Relaxed structures: YLuO3/LaScO3 on KNbO3(001)

Each layer is strained to the substrate's lattice, and an alloy is one ordered cell. In a superlattice, the layers' middles were held while the interfaces relaxed.

Bulk YLuO3, strained in its (001) plane, started from a⁻a⁻c⁺ tilts (YLuO3), relaxed in r2SCAN:
{"group": "Pnma", "cell": {"a": 5.652, "b": 8.372, "c": 5.652}, "sites": [["Lu", "4a", 0, 0, 0], ["O", "4c", 0.0728, 0.25, 0.1464], ["O", "8d", 0.1936, 0.081, 0.6937], ["Y", "4c", 0.0538, 0.75, 0.4764]]}

Bulk YLuO3, strained in its (001) plane, started from a⁻a⁻c⁻ tilts (YLuO3), relaxed in r2SCAN:
{"group": "Imma", "cell": {"a": 5.652, "b": 8.569, "c": 5.652}, "sites": [["Lu", "4a", 0, 0, 0], ["O", "4e", 0, 0.25, 0.8472], ["O", "8g", 0.25, 0.0903, 0.25], ["Y", "4e", 0, 0.25, 0.4581]]}

A superlattice of the two layers (11 La, 13 Lu, 72 O, 11 Sc and 13 Y atoms), relaxed in r2SCAN:
120
Lattice="5.652 0 0 0 5.652 0 0 0 49.7463" pbc="T T T"
O 3.911 1.019 0.429
O 4.649 3.895 0.417
O 0.541 0.161 2.015
La 5.617 2.575 2.071
O 2.297 2.984 2.05
La 2.872 5.421 2.084
O 3.981 1.134 3.693
O 4.511 3.958 3.691
Sc 2.834 2.817 4.103
Sc 0.005 5.638 4.09
O 1.164 1.661 4.516
O 1.676 4.492 4.52
La 2.772 0.215 6.149
O 3.364 2.668 6.15
La 0.061 3.041 6.145
O 5.121 5.493 6.144
O 1.158 1.672 7.77
O 1.668 4.498 7.77
Sc 0 0 8.195
Sc 2.826 2.826 8.195
O 3.984 1.154 8.621
O 4.494 3.98 8.621
O 0.538 0.154 10.244
La 5.593 2.608 10.244
O 2.288 2.98 10.244
La 2.885 5.434 10.244
O 3.984 1.154 11.867
O 4.494 3.98 11.867
Sc 0 0 12.293
Sc 2.826 2.826 12.293
O 1.158 1.672 12.719
O 1.668 4.498 12.719
La 2.767 0.218 14.342
O 3.364 2.672 14.342
La 0.059 3.044 14.342
O 5.114 5.498 14.342
O 1.151 1.672 15.976
O 1.667 4.496 15.963
Sc 2.827 2.824 16.389
Sc 5.646 5.643 16.39
O 3.974 1.143 16.805
O 4.498 3.968 16.799
O 0.525 0.141 18.441
La 5.601 2.59 18.412
O 2.295 2.988 18.445
La 2.869 5.433 18.438
O 3.982 1.143 20.035
O 4.539 3.944 20.049
Sc 5.624 0 20.505
Sc 2.853 2.836 20.5
O 1.194 1.642 20.902
O 1.717 4.543 20.944
Y 2.718 0.309 22.415
La 0.064 3.074 22.449
O 3.436 2.501 22.509
O 4.907 5.443 22.521
O 1.149 1.696 23.949
O 1.828 4.617 23.938
Lu 0.068 5.643 24.65
Lu 2.803 2.831 24.653
O 4.013 1.152 25.326
O 4.579 3.927 25.263
O 0.868 0.429 26.733
Y 5.499 2.522 26.715
O 1.987 3.265 26.715
Y 3.002 5.368 26.69
O 3.937 1.121 28.126
O 4.527 3.96 28.094
Lu 0.009 0.006 28.811
Lu 2.819 2.84 28.807
O 1.097 1.738 29.495
O 1.716 4.552 29.516
Y 2.693 0.309 30.91
O 3.653 2.421 30.903
Y 0.138 3.134 30.915
O 4.822 5.244 30.905
O 1.095 1.732 32.324
O 1.731 4.558 32.324
Lu 0 0 33.002
Lu 2.826 2.826 33.002
O 3.921 1.094 33.681
O 4.557 3.92 33.681
O 0.827 0.411 35.095
Y 5.519 2.522 35.095
O 1.999 3.237 35.095
Y 2.959 5.348 35.095
O 3.921 1.094 36.51
O 4.557 3.92 36.51
Lu 0 0 37.188
Lu 2.826 2.826 37.188
O 1.095 1.732 37.867
O 1.731 4.558 37.867
Y 2.693 0.304 39.281
O 3.653 2.415 39.281
Y 0.133 3.13 39.281
O 4.825 5.241 39.281
O 1.095 1.729 40.691
O 1.726 4.557 40.691
Lu 0.006 0.002 41.381
Lu 2.814 2.828 41.377
O 3.93 1.108 42.052
O 4.538 3.936 42.056
O 0.839 0.425 43.481
Y 5.483 2.526 43.472
O 1.97 3.25 43.47
Y 2.978 5.351 43.467
O 3.944 1.125 44.859
O 4.514 3.953 44.869
Lu 0.005 0.002 45.572
Lu 2.793 2.822 45.553
O 1.098 1.715 46.316
O 1.709 4.539 46.306
O 3.639 2.42 47.604
Y 2.677 0.297 47.715
Y 0.114 3.133 47.729
O 4.83 5.261 47.657
O 1.655 4.554 49.142
O 1.079 1.674 49.159
Lu 2.872 2.834 49.638
Sc 5.593 5.647 49.641
